Relaxed point defects in Li7TaO6 (R3)

Each is one defect in a periodic cell, named by the atoms that it adds and removes. Nearby atoms may have rearranged, and its site needn't be the most stable one. Unless it was free, the lattice is the bulk crystal's, which may come from another functional.

One O vacancy (Li42O35Ta6, charge -2, atomic moments summing to 1.4 μB), loosely relaxed in r2SCAN:
83
Lattice="-2.7582 7.9621 -4.8583 -5.5163 6.3697 4.8583 5.5163 6.3697 4.8583" pbc="T T T"
O -1.996 9.646 -3.486
Li -3.768 9.215 -2.939
Li -1.933 9.852 -1.568
Li -1.53 6.307 -1.54
Li -4.267 11.064 -1.489
O -1.01 4.571 -1.085
O -1.115 8.123 -1
O -3.722 9.282 -0.969
O -0.681 11.226 -1.001
O -3.879 12.933 -0.982
Li -2.647 4.824 -0.083
Li 0.014 0.095 0.003
Li -5.505 9.578 0.011
Li -0.022 9.567 0.005
Li -2.757 14.305 0.012
Ta -2.749 7.983 0.213
Ta -5.513 12.73 0.173
Ta -0.011 12.719 0.186
Ta -0.225 3.19 0.326
O -4.752 11.309 1.333
O 0.837 4.593 1.386
O -1.989 6.609 1.412
O -4.356 8.009 1.362
O 1.168 8.022 1.386
O -1.888 9.348 1.358
O 0.748 11.299 1.377
O -7.118 12.78 1.36
O -1.613 12.781 1.379
O 0.843 14.037 1.403
O -4.671 14.085 1.393
O -2.003 16.107 1.356
Li 2.063 3.094 1.685
Li 2.135 12.682 1.85
Li -0.992 14.625 1.839
Li -3.856 15.683 1.849
Li -0.983 5.131 1.886
Li -3.844 6.147 1.886
Li 1.667 6.133 1.867
Li -0.62 7.952 1.886
Li -3.806 9.812 1.92
Li 1.733 9.819 1.877
Li -6.594 10.918 1.883
Li -1.093 10.921 1.889
Li -3.415 12.667 1.885
Li -6.541 14.579 1.857
Li 0.695 4.52 3.294
Li -1.903 16.241 3.316
Li -4.347 17.425 3.311
Li -1.941 6.703 3.377
Li 3.6 6.676 3.367
Li 1.228 7.886 3.389
Li -2.064 9.349 3.351
Li 3.468 9.336 3.387
Li -4.713 11.351 3.442
Li 0.847 11.455 3.363
Li -1.56 12.664 3.356
Li -4.817 14.102 3.355
Li 0.7 14.105 3.385
Li -4.329 7.979 3.477
O 4.806 8.014 3.798
O -3.801 9.74 3.818
O -1.129 14.5 3.849
O -3.718 15.669 3.847
O -0.67 17.621 3.831
O -3.718 6.108 3.856
O 1.801 6.108 3.874
O -0.675 8.066 3.86
O 1.604 9.735 3.852
O -0.952 10.915 3.861
O 2.094 12.846 3.861
O -3.44 12.851 3.862
O -3.903 19.246 3.853
Li -2.856 11.092 4.833
Ta -0.011 9.577 5.055
Ta -2.753 14.338 5.052
O -1.618 9.59 6.228
O 0.799 10.927 6.248
O -2 12.943 6.233
O -1.918 15.716 6.201
Li 2.242 9.518 6.596
Li -1.077 11.411 6.721
Li -0.619 14.32 6.764
Li 0.696 10.931 8.204

One O vacancy (Li42O35Ta6, charge -1, atomic moments summing to 0.7 μB), loosely relaxed in r2SCAN:
83
Lattice="-2.7582 7.9621 -4.8583 -5.5163 6.3697 4.8583 5.5163 6.3697 4.8583" pbc="T T T"
O -2.035 9.751 -3.451
Li -3.833 9.256 -2.969
Li -1.53 6.29 -1.51
Li -1.936 9.867 -1.512
Li -4.274 11.075 -1.466
O -0.988 4.501 -1.004
O -1.124 8.131 -1.011
O -3.726 9.283 -0.982
O -0.678 11.236 -0.994
O -3.879 12.922 -0.979
Li -2.735 4.807 -0.049
Li -0.007 9.567 0.012
Li -2.752 14.328 0.009
Ta -2.749 7.965 0.201
Ta -5.52 12.741 0.187
Ta -0.005 12.732 0.194
Ta -0.092 3.177 0.255
O 0.898 4.588 1.39
O -1.984 6.582 1.391
O -4.357 8.003 1.353
O 1.163 8.019 1.382
O -1.903 9.339 1.357
O -4.761 11.329 1.364
O 0.748 11.306 1.374
O -7.117 12.779 1.381
O -1.608 12.783 1.376
O -4.69 14.11 1.383
O 0.85 14.054 1.396
O -2.006 16.103 1.362
Li 2.106 3.173 1.84
Li -0.939 5.108 1.823
Li -1.008 14.614 1.849
Li -3.839 6.138 1.88
Li 1.678 6.144 1.872
Li -0.625 7.95 1.877
Li -3.804 9.82 1.884
Li 1.737 9.82 1.874
Li -6.601 10.9 1.89
Li -1.099 10.917 1.88
Li -3.406 12.704 1.87
Li 2.133 12.687 1.859
Li -6.575 14.605 1.858
Li -3.856 15.691 1.859
Li 0.699 4.553 3.316
Li 3.598 6.663 3.338
Li -2.075 9.344 3.349
Li -4.823 14.122 3.345
Li -1.912 16.233 3.33
Li -4.313 17.43 3.342
Li -1.926 6.676 3.359
Li -4.331 7.938 3.389
Li 1.221 7.886 3.374
Li 3.462 9.281 3.402
Li -4.677 11.409 3.387
Li 0.833 11.446 3.351
Li -1.559 12.659 3.358
Li 0.699 14.096 3.379
O 4.829 7.989 3.772
O -3.841 9.741 3.809
O -3.444 12.858 3.846
O -1.129 14.498 3.848
O -3.72 15.672 3.85
O -0.667 17.62 3.844
O -3.722 6.11 3.864
O 1.805 6.114 3.875
O -0.678 8.065 3.857
O 1.612 9.729 3.852
O -0.96 10.896 3.865
O 2.094 12.829 3.857
O -3.897 19.252 3.852
Li 5.478 6.414 4.81
Li -2.838 11.119 4.863
Li -0.01 15.927 4.855
Ta -2.759 14.337 5.049
Ta -0.005 9.565 5.055
O -1.606 9.594 6.235
O 0.827 10.921 6.237
O -2.002 12.928 6.213
O -1.917 15.706 6.21
Li 2.189 9.518 6.654
Li -1.055 11.414 6.716
Li -0.626 14.299 6.731
Li 0.701 10.925 8.202

One O vacancy (Li42O35Ta6, charge +1, atomic moments summing to 0.4 μB), loosely relaxed in r2SCAN:
83
Lattice="-2.7582 7.9621 -4.8583 -5.5163 6.3697 4.8583 5.5163 6.3697 4.8583" pbc="T T T"
O -2.042 9.78 -3.455
Li -1.061 8.25 -2.982
Li -3.772 9.215 -2.918
Li -1.541 6.291 -1.509
Li -1.909 9.868 -1.463
Li -4.248 11.028 -1.204
O -1.136 8.122 -1.005
O -3.723 9.271 -0.981
O -0.677 11.25 -0.996
O -3.902 12.904 -1.006
O -0.965 4.493 -0.937
Li 0.013 9.566 0.013
Li 2.718 14.299 -0.012
Ta 0.107 3.171 0.11
Ta -2.751 7.948 0.194
Ta 0.005 12.749 0.183
Ta -5.552 12.783 0.194
O 0.763 4.518 1.388
O -2.011 6.548 1.374
O -4.361 8.002 1.369
O 1.155 8.005 1.367
O -1.924 9.322 1.36
O 0.752 11.328 1.355
O -4.765 11.351 1.36
O -7.129 12.788 1.38
O -1.6 12.801 1.352
O -4.697 14.12 1.368
O 0.849 14.091 1.376
O -1.998 16.119 1.375
Li -3.791 9.839 1.799
Li -6.623 10.902 1.83
Li -1.104 10.921 1.834
Li -3.384 12.739 1.842
Li 2.136 3.195 1.923
Li -1.006 5.101 1.859
Li -3.846 6.117 1.865
Li 1.644 6.122 1.856
Li -0.624 7.938 1.858
Li 1.723 9.82 1.855
Li 2.119 12.69 1.864
Li -1.026 14.613 1.859
Li -3.856 15.702 1.862
Li 3.576 6.666 3.331
Li -4.285 7.839 3.285
Li 1.222 7.885 3.343
Li -2.024 9.343 3.314
Li 0.811 11.439 3.315
Li -4.67 11.504 3.313
Li -1.541 12.671 3.319
Li 0.68 4.559 3.375
Li -1.915 6.677 3.362
Li 3.455 9.333 3.367
Li -4.824 14.129 3.351
Li 0.679 14.086 3.378
Li -1.93 16.218 3.358
Li -4.288 17.44 3.368
O 1.795 6.106 3.846
O -3.864 9.721 3.834
O -0.955 10.888 3.842
O -3.434 12.835 3.845
O -3.884 19.285 3.85
O -3.737 6.119 3.858
O -0.671 8.067 3.852
O 4.847 8.067 3.876
O 1.633 9.728 3.855
O 2.082 12.829 3.851
O -1.139 14.491 3.856
O -3.721 15.661 3.858
O -0.662 17.612 3.859
Li 2.654 11.219 4.798
Li 0.021 6.387 4.852
Li -2.641 11.209 4.862
Li -0.072 15.862 4.874
Ta 0 9.557 5.045
Ta -2.78 14.322 5.048
O -1.602 9.625 6.22
O 0.863 10.91 6.228
O -2.013 12.899 6.21
O -1.908 15.67 6.233
Li -1.022 11.419 6.733
Li -0.638 14.269 6.699
Li 2.099 9.521 6.767
Li 0.696 10.918 8.211

One O vacancy (Li42O35Ta6), loosely relaxed in r2SCAN:
83
Lattice="-2.7582 7.9621 -4.8583 -5.5163 6.3697 4.8583 5.5163 6.3697 4.8583" pbc="T T T"
O -2.006 9.726 -3.507
Li -3.838 9.347 -2.971
Li -1.535 6.282 -1.505
Li -1.927 9.821 -1.515
Li -4.267 11.072 -1.481
O -0.965 4.51 -1.016
O -1.123 8.11 -0.998
O -3.712 9.284 -0.991
O -3.897 12.923 -1.007
Li 0.003 0.034 0.015
Li 0.035 9.45 0.045
Li -5.511 9.558 -0.002
Li -2.781 14.341 0.009
Ta -0.012 3.183 0.183
Ta -2.757 7.947 0.197
Ta -5.518 12.744 0.191
Ta 0.004 12.798 0.225
O 0.746 11.34 1.346
O -1.601 3.231 1.373
O 0.829 4.545 1.357
O -2.006 6.537 1.375
O -4.359 8.001 1.37
O 1.155 8.011 1.361
O -1.91 9.29 1.382
O -4.749 11.33 1.365
O -7.107 12.785 1.376
O -1.593 12.798 1.361
O -4.665 14.102 1.367
O 0.886 14.136 1.397
O -1.998 16.113 1.374
Li 2.127 3.139 1.777
Li -1.1 10.899 1.815
Li -1.048 5.036 1.863
Li -3.857 6.127 1.867
Li 1.674 6.117 1.856
Li -0.63 7.902 1.878
Li -3.793 9.816 1.859
Li 1.724 9.832 1.852
Li -6.602 10.909 1.857
Li -3.385 12.703 1.857
Li 2.146 12.719 1.872
Li -6.544 14.602 1.863
Li -1.035 14.626 1.888
Li -3.861 15.703 1.867
Li 0.677 4.584 3.341
Li 3.605 6.667 3.333
Li -4.302 7.883 3.347
Li 1.221 7.884 3.343
Li 3.457 9.335 3.337
Li 0.832 11.445 3.342
Li -1.53 12.648 3.349
Li -4.808 14.105 3.334
Li -1.932 6.673 3.353
Li -2.051 9.332 3.351
Li -4.676 11.443 3.35
Li 0.709 14.112 3.366
Li -1.921 16.233 3.36
Li -4.298 17.439 3.382
O 4.836 8.063 3.839
O 1.631 9.723 3.843
O -0.955 10.88 3.842
O -3.423 12.832 3.847
O -3.727 6.11 3.862
O 1.8 6.101 3.853
O -0.666 8.052 3.859
O -3.884 9.717 3.856
O 2.085 12.825 3.857
O -1.121 14.492 3.853
O -3.708 15.651 3.854
O -0.671 17.616 3.86
O -3.896 19.28 3.864
Li -2.746 11.146 4.844
Li 2.755 11.143 4.852
Ta 0.006 9.556 5.048
Ta -2.753 14.326 5.044
O -1.6 9.606 6.212
O 0.838 10.913 6.232
O -1.999 12.919 6.225
O -1.916 15.692 6.218
Li 2.132 9.531 6.735
Li -1.053 11.4 6.731
Li -0.627 14.299 6.715
Li 0.69 10.933 8.22

One O vacancy (Li42O35Ta6, charge +1, atomic moments summing to 0.3 μB), loosely relaxed in HSE06:
83
Lattice="-2.7582 7.9621 -4.8583 -5.5163 6.3697 4.8583 5.5163 6.3697 4.8583" pbc="T T T"
O -2.051 9.787 -3.458
Li -1.072 8.252 -2.981
Li -3.772 9.208 -2.915
Li -1.541 6.289 -1.506
Li -1.91 9.872 -1.465
Li -4.25 11.024 -1.185
O -1.144 8.124 -1
O -3.721 9.267 -0.978
O -0.671 11.255 -0.994
O -3.909 12.905 -1.001
O -0.962 4.485 -0.932
Li 0.014 9.568 -0.001
Ta 0.126 3.177 0.097
Ta -2.755 7.945 0.197
Ta -0.003 12.749 0.193
Ta -5.544 12.774 0.206
O 0.752 4.514 1.39
O -2.007 6.556 1.376
O -4.358 7.998 1.368
O 1.163 8.003 1.364
O -1.926 9.319 1.357
O 0.751 11.332 1.351
O -4.761 11.354 1.36
O -7.124 12.786 1.38
O -1.598 12.802 1.352
O -4.706 14.12 1.366
O 0.848 14.091 1.37
O -1.997 16.127 1.375
Li -3.795 9.837 1.793
Li -6.618 10.896 1.827
Li -1.102 10.916 1.833
Li -3.382 12.745 1.84
Li 2.14 3.202 1.921
Li -1.014 5.105 1.862
Li -3.839 6.109 1.865
Li 1.644 6.114 1.856
Li -0.616 7.945 1.859
Li 1.718 9.823 1.853
Li 2.122 12.696 1.864
Li -1.032 14.617 1.857
Li -3.854 15.696 1.859
Li 3.571 6.667 3.33
Li -4.283 7.833 3.283
Li 1.226 7.886 3.343
Li -2.019 9.342 3.313
Li 0.808 11.441 3.312
Li -4.665 11.504 3.313
Li -1.539 12.674 3.318
Li -4.828 14.128 3.349
Li 0.677 4.555 3.378
Li -1.913 6.681 3.365
Li 3.454 9.334 3.368
Li 0.679 14.085 3.378
Li -1.933 16.216 3.36
Li -4.286 17.439 3.367
O 1.797 6.1 3.848
O -3.862 9.717 3.832
O -0.952 10.884 3.846
O -3.431 12.841 3.85
O -3.733 6.109 3.864
O -0.663 8.072 3.858
O 4.85 8.071 3.879
O 1.627 9.73 3.857
O 2.085 12.832 3.856
O -1.143 14.492 3.857
O -3.721 15.654 3.862
O -0.665 17.619 3.867
O -3.894 19.286 3.854
Li 5.469 6.34 4.832
Li 0.024 6.387 4.839
Li 2.645 11.216 4.789
Li -2.628 11.218 4.853
Li -0.082 15.855 4.863
Ta -2.769 14.324 5.046
Ta 0.004 9.557 5.051
O -1.596 9.625 6.216
O 0.861 10.907 6.228
O -2.017 12.899 6.208
O -1.91 15.668 6.229
Li -1.028 11.418 6.735
Li -0.636 14.272 6.696
Li 2.092 9.53 6.781
Li 0.691 10.918 8.215

One O vacancy (Li42O35Ta6), loosely relaxed in HSE06:
83
Lattice="-2.7582 7.9621 -4.8583 -5.5163 6.3697 4.8583 5.5163 6.3697 4.8583" pbc="T T T"
O -2.038 9.755 -3.476
Li -1.06 8.233 -2.987
Li -3.833 9.25 -2.952
Li -1.533 6.291 -1.508
Li -1.937 9.869 -1.493
Li -4.279 11.055 -1.409
O -0.956 4.498 -0.992
O -1.141 8.132 -1.001
O -3.729 9.272 -0.975
O -0.675 11.248 -1.001
O -3.897 12.914 -0.985
Li -0.007 9.566 -0.005
Li 2.74 14.311 -0.014
Ta 0.024 3.164 0.177
Ta -2.753 7.959 0.207
Ta -0.007 12.736 0.193
Ta -5.525 12.751 0.198
O 0.815 4.529 1.367
O -1.995 6.572 1.379
O -4.349 8 1.381
O 1.164 8.008 1.368
O -1.915 9.327 1.359
O -4.761 11.346 1.364
O 0.746 11.325 1.361
O -7.121 12.787 1.373
O -1.598 12.794 1.365
O -4.698 14.108 1.378
O 0.842 14.07 1.376
O -2.007 16.115 1.363
Li -3.8 9.836 1.845
Li 2.131 3.174 1.878
Li -1.033 5.064 1.85
Li -3.836 6.112 1.867
Li 1.658 6.122 1.852
Li -0.619 7.944 1.867
Li 1.711 9.822 1.862
Li -6.608 10.901 1.864
Li -1.098 10.914 1.861
Li -3.389 12.729 1.862
Li 2.129 12.695 1.865
Li -1.024 14.619 1.853
Li -3.855 15.686 1.86
Li 0.681 4.55 3.343
Li 3.585 6.671 3.35
Li -4.273 7.884 3.338
Li -2.046 9.344 3.335
Li 0.826 11.446 3.345
Li -1.545 12.668 3.345
Li -1.916 16.229 3.338
Li -1.915 6.673 3.357
Li 1.218 7.882 3.354
Li 3.441 9.34 3.385
Li -4.672 11.454 3.351
Li -4.823 14.122 3.355
Li 0.691 14.093 3.375
Li -4.295 17.436 3.356
O -3.861 9.749 3.829
O -3.725 6.108 3.863
O 1.797 6.1 3.857
O -0.672 8.068 3.859
O 4.844 8.067 3.883
O 1.608 9.729 3.851
O -0.958 10.89 3.86
O 2.092 12.835 3.866
O -3.43 12.851 3.861
O -1.136 14.5 3.861
O -3.715 15.662 3.862
O -0.666 17.623 3.861
O -3.897 19.276 3.857
Li 0.008 6.375 4.85
Li -2.735 11.149 4.83
Li 2.753 11.184 4.811
Li -0.026 15.913 4.845
Ta -0.005 9.559 5.055
Ta -2.761 14.335 5.054
O -1.602 9.606 6.226
O 0.831 10.909 6.231
O -2.004 12.93 6.229
O -1.921 15.686 6.233
Li 2.165 9.529 6.691
Li -1.049 11.419 6.723
Li -0.627 14.305 6.723
Li 0.7 10.919 8.203

One O vacancy (Li42O35Ta6, charge -1, atomic moments summing to 0.8 μB), relaxed in HSE06:
83
Lattice="-2.7582 7.9621 -4.8583 -5.5163 6.3697 4.8583 5.5163 6.3697 4.8583" pbc="T T T"
O -2.038 9.753 -3.454
Li -3.837 9.249 -2.97
Li -1.528 6.29 -1.509
Li -1.937 9.87 -1.513
Li -4.276 11.072 -1.466
O -0.984 4.497 -1.001
O -1.133 8.132 -1.007
O -3.722 9.276 -0.98
O -0.675 11.244 -0.989
O -3.89 12.92 -0.971
Li -2.735 4.804 -0.053
Li -0.01 9.569 0.001
Li -2.757 14.325 0
Ta -0.061 3.176 0.235
Ta -2.75 7.969 0.205
Ta -5.523 12.74 0.192
Ta -0.006 12.729 0.196
O -4.347 8 1.348
O 0.889 4.592 1.393
O -1.983 6.592 1.387
O 1.169 8.021 1.379
O -1.902 9.335 1.352
O -4.762 11.335 1.361
O 0.75 11.315 1.37
O -7.109 12.774 1.38
O -1.6 12.783 1.376
O 0.843 14.05 1.389
O -4.694 14.104 1.379
O -2.009 16.11 1.361
Li 2.107 3.179 1.836
Li -0.952 5.109 1.825
Li -3.835 6.129 1.879
Li 1.68 6.142 1.873
Li -0.618 7.956 1.879
Li -3.807 9.822 1.879
Li 1.73 9.824 1.875
Li -6.599 10.892 1.89
Li -1.094 10.912 1.878
Li -3.4 12.709 1.871
Li 2.14 12.696 1.859
Li -6.581 14.604 1.857
Li -1.016 14.617 1.852
Li -3.855 15.683 1.86
Li 0.694 4.55 3.319
Li 3.595 6.665 3.34
Li -4.826 14.12 3.346
Li -1.912 16.234 3.333
Li -4.314 17.429 3.342
Li -1.927 6.677 3.36
Li -4.328 7.941 3.39
Li 1.223 7.883 3.375
Li -2.07 9.344 3.351
Li 3.461 9.279 3.406
Li -4.674 11.409 3.385
Li 0.836 11.448 3.351
Li -1.558 12.656 3.362
Li 0.696 14.095 3.378
O 4.83 7.991 3.777
O -3.837 9.745 3.801
O -3.72 6.103 3.868
O 1.804 6.105 3.881
O -0.671 8.068 3.863
O 1.604 9.727 3.857
O -0.953 10.892 3.868
O 2.1 12.835 3.864
O -3.441 12.862 3.854
O -1.137 14.497 3.854
O -3.719 15.665 3.856
O -0.667 17.626 3.853
O -3.905 19.254 3.856
Li -0.008 15.927 4.847
Li -2.845 11.115 4.855
Ta -0.008 9.564 5.058
Ta -2.759 14.34 5.052
O -1.601 9.591 6.233
O 0.817 10.916 6.234
O -2.004 12.935 6.211
O -1.922 15.7 6.208
Li 2.186 9.525 6.661
Li -1.065 11.415 6.714
Li -0.619 14.303 6.733
Li 0.698 10.924 8.203
Li -0.039 12.786 9.655

One O vacancy (Li42O35Ta6, charge -2, atomic moments summing to 1.4 μB), loosely relaxed in HSE06:
83
Lattice="-2.7582 7.9621 -4.8583 -5.5163 6.3697 4.8583 5.5163 6.3697 4.8583" pbc="T T T"
O -1.999 9.64 -3.492
Li -3.773 9.214 -2.948
Li -1.932 9.856 -1.58
Li -1.528 6.306 -1.536
Li -4.267 11.068 -1.5
O -1.01 4.568 -1.087
O -1.119 8.127 -0.997
O -3.715 9.278 -0.969
O -0.68 11.233 -0.979
O -3.886 12.934 -0.972
Li -2.634 4.817 -0.093
Li -5.496 9.584 -0.001
Li -0.033 9.566 -0.009
Li -2.759 14.295 -0.003
Ta -2.741 7.984 0.214
Ta -5.509 12.726 0.181
Ta -0.012 12.717 0.195
Ta -0.216 3.19 0.323
O -4.754 11.311 1.326
O 0.84 4.596 1.392
O -1.986 6.62 1.413
O -4.348 8.013 1.352
O 1.172 8.022 1.386
O -1.887 9.348 1.356
O 0.751 11.314 1.379
O -7.106 12.774 1.359
O -1.606 12.779 1.381
O 0.834 14.033 1.399
O -4.676 14.079 1.391
Li 2.144 12.7 1.849
Li -1 14.627 1.84
Li -0.98 5.134 1.88
Li -3.84 6.14 1.885
Li 1.672 6.127 1.868
Li -0.616 7.959 1.889
Li -3.814 9.815 1.926
Li 1.723 9.823 1.879
Li -6.593 10.907 1.888
Li -1.086 10.916 1.89
Li -3.411 12.671 1.887
Li -6.548 14.577 1.857
Li -3.85 15.669 1.852
Li 0.698 4.512 3.288
Li -1.903 16.244 3.32
Li -4.358 17.421 3.307
Li -1.941 6.702 3.377
Li 3.603 6.676 3.368
Li 1.227 7.88 3.391
Li -2.067 9.348 3.356
Li 3.465 9.323 3.401
Li 0.851 11.459 3.367
Li -1.558 12.662 3.361
Li -4.817 14.1 3.356
Li 0.699 14.107 3.384
Li -4.331 7.989 3.491
Li -4.72 11.35 3.452
O 4.81 8.011 3.786
O -3.802 9.745 3.821
O -0.668 17.629 3.84
O -3.714 6.099 3.863
O 1.804 6.099 3.885
O -0.671 8.07 3.868
O 1.589 9.732 3.856
O -0.945 10.904 3.87
O -3.435 12.856 3.866
O 2.099 12.854 3.87
O -1.135 14.5 3.853
O -3.717 15.661 3.852
O -3.918 19.242 3.857
Li -5.499 6.493 4.848
Li -2.872 11.1 4.817
Ta -0.007 9.573 5.063
Ta -2.753 14.341 5.057
O 0.752 8.153 6.215
O -1.613 9.579 6.222
O 0.787 10.921 6.247
O -2 12.947 6.227
O -1.925 15.713 6.196
Li -3.453 9.457 6.495
Li 2.239 9.529 6.598
Li -1.091 11.408 6.719
Li -0.612 14.323 6.764
Li 0.689 10.933 8.209

One O vacancy (Li42O35Ta6, charge +2), loosely relaxed in HSE06:
83
Lattice="-2.7582 7.9621 -4.8583 -5.5163 6.3697 4.8583 5.5163 6.3697 4.8583" pbc="T T T"
O -2.158 9.822 -3.411
Li -1.1 8.214 -3.017
Li -3.8 9.139 -2.75
Li -1.614 6.175 -1.68
Li -1.91 9.827 -1.528
O -1.152 8.07 -1.035
O -0.756 11.244 -0.98
O -3.689 9.325 -0.882
O -3.874 12.788 -0.834
O -0.941 4.533 -0.642
Li -0.035 9.568 -0.029
Li -5.523 9.806 0.005
Li -3.222 11.118 0.009
Li -2.702 14.311 -0.005
Ta 0.246 3.159 0.053
Li 2.718 14.199 0.056
Ta -2.711 7.928 0.2
Ta -5.536 12.706 0.197
Ta -0.037 12.739 0.178
Li -0.289 5.895 0.651
O 0.949 4.542 1.286
O -1.896 6.567 1.349
O -4.645 11.279 1.286
O 0.825 11.322 1.329
O -7.25 12.831 1.302
O -4.321 7.913 1.373
O 1.075 7.852 1.37
O -1.927 9.358 1.352
O -1.623 12.725 1.369
O -4.802 14.064 1.434
O 0.78 14.115 1.367
O -1.97 16.101 1.409
Li -3.92 15.67 1.81
Li -3.753 6.092 1.862
Li -3.826 9.697 1.866
Li 1.582 9.695 1.941
Li -1.044 10.898 1.902
Li -3.404 12.825 1.917
Li -1.031 14.56 1.908
Li 2.178 3.234 1.966
Li 1.813 6.083 1.96
Li -0.652 8.013 1.972
Li 2.009 12.824 1.958
Li -4.73 11.469 3.147
Li 0.552 4.607 3.168
Li -1.779 6.435 3.243
Li 3.547 9.545 3.241
Li -4.259 7.725 3.265
Li 0.837 11.428 3.332
Li -4.866 14.131 3.343
Li -2.016 16.106 3.32
Li -4.282 17.431 3.345
Li 3.628 6.727 3.385
Li 1.257 7.84 3.383
Li -1.986 9.298 3.358
Li -1.575 12.618 3.362
Li 0.582 14.087 3.667
O -3.646 6.059 3.82
O 4.869 8.148 3.85
O -3.803 9.647 3.783
O 1.796 6.083 3.861
O -0.632 8.034 3.905
O 1.66 9.71 3.876
O -0.925 10.855 3.877
O -3.516 12.797 3.87
O 2.068 12.837 3.874
O -1.217 14.453 3.883
O -3.774 15.645 3.88
O -3.912 19.272 3.857
O -0.986 17.605 4.018
Li -2.702 11.189 4.876
Li 2.601 11.239 4.873
Ta 0.049 9.525 5.072
Ta -2.826 14.299 5.068
Li -2.321 17.465 5.484
O -1.568 9.613 6.235
O 0.937 10.887 6.233
O -1.98 12.94 6.228
O -2.079 15.717 6.208
Li -0.634 14.348 6.626
Li -1.008 11.44 6.693
Li 2.011 9.543 7.008
Li 0.66 11.007 8.18

Hf in place of one Ta atom (HfLi42O36Ta5, atomic moments summing to 0.8 μB), loosely relaxed in r2SCAN:
84
Lattice="-2.7582 7.9621 -4.8583 -5.5163 6.3697 4.8583 5.5163 6.3697 4.8583" pbc="T T T"
Li -3.847 9.305 -3.058
Li -1.072 8.16 -2.98
Li -1.893 9.852 -1.596
Li -1.495 6.284 -1.529
Li -4.301 11.02 -1.548
O -1.07 8.14 -1.089
O -3.748 9.313 -1.136
O -0.914 4.493 -1.048
O -0.682 11.24 -1.014
O -3.826 12.787 -1.008
Li -2.704 4.733 -0.031
Hf -2.767 8.05 0.108
Li -0.072 9.443 0.068
Ta -5.46 12.755 0.102
Ta 0.015 3.194 0.167
Ta -0.015 12.724 0.183
O -2.069 6.357 1.167
O 0.837 1.749 1.288
O -1.577 3.208 1.335
O -4.409 8.071 1.332
O 0.77 11.313 1.347
O -7.069 12.775 1.319
O 0.864 14.077 1.346
O -4.64 14.22 1.26
O 0.851 4.535 1.358
O 1.123 7.972 1.376
O -1.845 9.305 1.391
O -4.711 11.404 1.374
O -1.572 12.766 1.393
O -1.941 16.163 1.41
Li 1.697 9.789 1.848
Li -3.76 9.854 1.85
Li -6.571 10.907 1.788
Li 2.178 12.642 1.76
Li -3.366 12.754 1.836
Li -1.04 14.605 1.827
Li 2.133 3.177 1.884
Li -1.071 5.009 1.936
Li 1.656 6.127 1.868
Li -3.828 6.159 1.873
Li -1.061 10.915 1.857
Li -0.725 7.774 1.963
Li -3.695 15.681 1.954
Li -4.34 7.923 3.218
Li 0.716 4.523 3.329
Li 3.47 9.331 3.314
Li -1.98 9.392 3.266
Li 0.856 11.418 3.317
Li -4.646 11.45 3.321
Li -4.805 14.142 3.296
Li 0.706 14.074 3.29
Li 3.585 6.667 3.363
Li 1.194 7.877 3.362
Li -1.528 12.659 3.358
Li -1.857 16.232 3.407
Li -4.309 17.39 3.389
O 4.842 8.057 3.841
O -3.436 12.841 3.823
O 2.126 12.757 3.784
O -0.66 17.652 3.831
O -3.898 19.26 3.842
O 1.772 6.098 3.859
O -3.683 6.196 3.874
O -0.719 8.079 3.928
O -3.822 9.678 3.858
O 1.632 9.699 3.858
O -0.934 10.903 3.873
O -1.124 14.476 3.863
O -3.691 15.655 3.868
Li -0.147 6.348 4.696
Li -5.484 6.424 4.843
Li -2.751 11.151 4.848
Li -2.466 7.636 4.853
Li 0.078 15.758 4.863
Ta 0.026 9.579 5.075
Ta -2.781 14.308 5.053
O -1.621 9.517 6.214
O -2.025 12.894 6.226
O -1.94 15.677 6.219
O 0.805 10.942 6.262
Li 2.141 9.553 6.724
Li -1.074 11.387 6.74
Li -0.656 14.264 6.695
Li 0.681 10.961 8.232
